Relaxed structures: Ge/Ge0.96875Sn0.03125 on Ge0.96875Sn0.03125(001)

Each layer is strained to the substrate's lattice, and an alloy is one quasirandom cell.

Bulk Ge0.96875Sn0.03125, strained in its (001) plane (Ge0.96875Sn0.03125), relaxed in r2SCAN+rVV10:
{"group": "P-4m2", "cell": {"a": 8.03, "c": 11.366}, "sites": [["Ge", "1a", 0, 0, 0], ["Ge", "1b", 0.5, 0.5, 0], ["Ge", "1d", 0, 0, 0.5], ["Ge", "2g", 0, 0.5, 0.4992], ["Ge", "2g", 0, 0.5, 0.9999], ["Ge", "4j", 0, 0.2479, 0.123], ["Ge", "4j", 0, 0.2499, 0.6247], ["Ge", "4k", 0.2394, 0.5, 0.3682], ["Ge", "4k", 0.25, 0.5, 0.875], ["Ge", "8l", 0.2479, 0.248, 0.248], ["Sn", "1c", 0.5, 0.5, 0.5]]}

A superlattice of the two layers (95 Ge and 1 Sn atoms), relaxed in r2SCAN:
96
Lattice="8.0299 0 0 0 8.0299 0 0 0 33.9494" pbc="T T T"
Ge 4.016 0 0.69
Ge 8.029 0 0.69
Ge -0.001 4.015 0.693
Ge 4.016 4.015 0.693
Ge 2.007 0 2.101
Ge 6.022 0 2.101
Ge 2.007 4.015 2.101
Ge 6.022 4.015 2.1
Ge 2.007 2.008 3.512
Ge 6.022 2.008 3.512
Ge 2.007 6.022 3.512
Ge 6.022 6.022 3.512
Ge 0 2.007 4.922
Ge 4.015 2.007 4.922
Ge 0 6.023 4.922
Ge 4.015 6.023 4.922
Ge -0.001 0 6.333
Ge 4.015 0 6.333
Ge 0 4.015 6.332
Ge 4.015 4.015 6.332
Ge 2.007 0 7.741
Ge 6.022 0 7.742
Ge 2.007 4.015 7.741
Ge 6.022 4.015 7.742
Ge 2.007 2.007 9.151
Ge 6.022 2.007 9.152
Ge 2.007 6.023 9.151
Ge 6.022 6.023 9.152
Ge 0 2.007 10.562
Ge 4.015 2.007 10.562
Ge 0 6.023 10.562
Ge 4.015 6.023 10.562
Ge 0.001 0 11.973
Ge 4.014 0 11.973
Ge 0.001 4.015 11.972
Ge 4.014 4.015 11.972
Ge 2.007 0 13.387
Ge 6.022 0 13.383
Ge 2.007 4.015 13.384
Ge 6.022 4.015 13.381
Ge 2.007 2.009 14.798
Ge 6.022 2.009 14.793
Ge 2.007 6.021 14.798
Ge 6.022 6.021 14.793
Ge 4.018 2.01 16.205
Ge 8.027 2.01 16.205
Ge 4.018 6.019 16.205
Ge 8.027 6.019 16.205
Ge 4.022 0 17.609
Ge 8.023 0 17.609
Ge 4.017 4.015 17.622
Ge 8.028 4.015 17.622
Ge 2.007 0 18.996
Ge 6.022 0 19.034
Ge 2.007 4.015 19.032
Ge 6.022 4.015 19.039
Ge 2.007 1.985 20.419
Ge 2.007 6.045 20.419
Ge 6.022 2.006 20.453
Ge 6.022 6.024 20.453
Ge 0.018 1.989 21.847
Ge 3.997 1.989 21.847
Ge 0.018 6.041 21.847
Ge 3.997 6.041 21.847
Ge 0.088 4.015 23.214
Ge 3.927 4.015 23.214
Ge 0.002 0 23.298
Ge 4.013 0 23.298
Ge 2.007 0 24.715
Ge 6.022 0 24.725
Ge 2.007 4.015 24.706
Sn 6.022 4.015 24.716
Ge 2.007 2.006 26.133
Ge 2.007 6.024 26.133
Ge 6.022 1.92 26.219
Ge 6.022 6.11 26.219
Ge 0.019 1.989 27.585
Ge 3.996 1.989 27.585
Ge 0.019 6.041 27.585
Ge 3.996 6.041 27.585
Ge 0.022 0 29.014
Ge 3.993 0 29.014
Ge 0 4.015 28.981
Ge 4.015 4.015 28.981
Ge 2.007 0 30.435
Ge 6.022 0 30.403
Ge 2.007 4.015 30.399
Ge 6.022 4.015 30.398
Ge 2.007 2.014 31.826
Ge 6.022 2.009 31.816
Ge 2.007 6.016 31.826
Ge 6.022 6.021 31.816
Ge -0.001 2.009 33.23
Ge 4.016 2.009 33.23
Ge -0.001 6.021 33.23
Ge 4.016 6.021 33.23
